Relaxed crystal structures

ScMn2Pd9 (P4/mmm), relaxed in r2SCAN:
{"group": "P4/mmm", "cell": {"a": 3.932, "c": 11.764}, "sites": [["Sc", "1a", 0, 0, 0], ["Mn", "2g", 0, 0, 0.3368], ["Pd", "1c", 0.5, 0.5, 0], ["Pd", "2e", 0, 0.5, 0.5], ["Pd", "2h", 0.5, 0.5, 0.3348], ["Pd", "4i", 0, 0.5, 0.1706]]}

MnNi6Zn (Fm-3m), relaxed in r2SCAN:
{"group": "Fm-3m", "cell": {"a": 7.078}, "sites": [["Mn", "4a", 0, 0, 0], ["Zn", "4b", 0.5, 0.5, 0.5], ["Ni", "24d", 0, 0.25, 0.25]]}
